Relaxed structures from a DFT study of these cases:
- rutile TiO2 with 2 Lu for Ti and 1 O vacancy in 16 formula units; lowest arrangement found, stress-free
- anatase TiO2 with 2 Lu for Ti and 1 O vacancy in 16 formula units; lowest arrangement found, stress-free
- α-PbO2-type TiO2 with 2 Lu for Ti and 1 O vacancy in 16 formula units; lowest arrangement found, stress-free
- brookite TiO2 with 2 Lu for Ti and 1 O vacancy in 16 formula units; lowest arrangement found, stress-free

They can include metastable forms, forms that only their symmetry keeps from distorting, and reference structures, such as a clean host or a free molecule. Many lattices were held, and may come from another functional. Learned potentials proposed many of the starting structures, and made any amorphous part.

A crystal, started in the brookite structure (2 Lu, 31 O and 14 Ti atoms), loosely relaxed in LDA with the lattice free:
47
Lattice="0.0148 5.4976 5.181 0.0533 5.4492 -5.1297 -9.2838 -0.0573 0.0345" pbc="T T T"
Ti -1.071 4.967 -4.494
O -9.087 6.17 -4.237
O -4.583 6.276 -3.553
Ti -5.778 4.937 -3.203
O -1.967 4.757 -2.853
O -2.431 7.67 -2.81
O -6.797 3.184 -2.431
O -7.095 5.931 -2.238
Ti -1.106 8.739 -1.918
Ti -1.118 3.364 -1.836
Lu -3.326 5.951 -1.781
O -9.194 1.849 -1.612
O -4.852 4.539 -1.642
O -9.175 7.323 -1.506
O -4.478 1.893 -0.95
O -0.111 4.659 -0.922
Ti -5.859 3.145 -0.791
O -4.472 7.467 -0.773
Ti -8.159 5.953 -0.667
Ti -5.929 8.547 -0.374
O -2.466 0.648 -0.179
O -2.184 3.448 -0.245
O -2.128 8.921 -0.222
O -7.042 1.927 -0.026
O -2.452 6.21 0.129
O -6.884 4.664 0.227
O -6.71 10.223 0.232
O -7.096 7.375 0.301
Ti -3.278 7.871 0.639
Ti -3.483 2.217 0.717
Ti -1.219 4.962 0.785
O -4.773 3.498 0.933
O -9.166 6.193 0.999
O -4.71 9.027 1.043
O -0.028 8.986 1.603
O -0.187 3.626 1.666
Ti -5.944 4.852 1.785
Lu -7.903 2.208 1.861
O -4.554 5.982 2.031
Ti -8.148 7.593 1.998
O -2.459 7.696 2.417
O -2.123 4.924 2.483
O -7.202 5.931 2.763
O -6.428 3.457 2.97
Ti -3.195 6.288 3.255
O -0.063 4.628 4.204
Ti -8.025 5.891 4.455
